Relaxed point defects in MgTiHf2N4 (P3121)

Each is one defect in a periodic cell, named by the atoms that it adds and removes. Nearby atoms may have rearranged, and its site needn't be the most stable one. Unless it was free, the lattice is the bulk crystal's, which may come from another functional.

One interstitial H atom (HHf18Mg9N36Ti9), relaxed in r2SCAN with the lattice free:
73
Lattice="0.0169 -0.0033 7.6635 9.3644 5.4129 0.0184 -9.3722 5.4265 -0.0231" pbc="T T T"
Hf -5.718 6.308 0.019
Hf 0.542 6.324 0.02
Hf 6.775 6.328 0.012
N -1.027 1.811 1.246
N 2.069 1.801 1.276
N -5.706 4.53 1.281
N 0.533 4.535 1.266
N 6.772 4.51 1.265
N -2.622 4.561 1.259
N 3.63 4.551 1.274
N -4.161 7.213 1.253
N -1.051 7.221 1.253
N 2.098 7.205 1.281
N 5.192 7.218 1.262
N 0.486 9.964 1.257
Ti 8.273 5.391 2.342
Hf 0.534 2.744 2.479
Mg -7.297 5.429 2.537
Ti -4.105 5.432 2.534
Mg -1.042 5.432 2.536
Hf -2.604 8.094 2.507
Hf 3.647 8.108 2.516
Hf -2.596 2.749 2.564
Hf 3.655 2.742 2.586
Ti 2.146 5.418 2.558
Mg 5.194 5.429 2.552
Hf 0.518 8.16 2.585
N 0.539 0.92 3.815
N -4.145 3.646 3.811
N -1.043 3.645 3.82
N 2.093 3.634 3.827
N 5.208 3.634 3.837
N -5.719 6.338 3.809
N -2.62 6.305 3.813
N 0.54 6.334 3.81
N 3.64 6.309 3.826
N 6.809 6.331 3.808
N -1.015 9.072 3.805
N 2.071 9.048 3.851
H -0.301 0.402 4.118
Mg -1.065 1.912 5.136
Hf -5.69 4.548 5.058
Hf 6.811 4.543 5.061
Ti -2.63 4.596 5.085
Hf 0.55 4.558 5.065
Ti 3.617 4.57 5.086
Mg -4.16 7.243 5.092
Hf -1.075 7.213 5.118
Mg 2.105 7.214 5.101
Hf 5.18 7.221 5.143
Hf 2.1 1.836 5.174
Ti 0.58 9.842 5.25
N 0.524 2.715 6.377
N 3.65 2.73 6.387
N -2.609 2.751 6.351
N -7.286 5.437 6.368
N -4.121 5.435 6.368
N -1.061 5.426 6.374
N 2.126 5.43 6.377
N 5.188 5.422 6.366
N 8.387 5.421 6.37
N -2.601 8.131 6.367
N 0.523 8.131 6.376
N 3.649 8.117 6.395
Ti 0.492 0.843 7.648
Mg -4.148 3.628 7.643
Hf -1.061 3.631 7.62
Hf 5.197 3.634 7.628
Ti -2.619 6.286 7.646
Mg -1.041 9.018 7.634
Hf 2.085 9.049 7.64
Mg 2.1 3.629 7.657
Ti 3.633 6.28 7.659
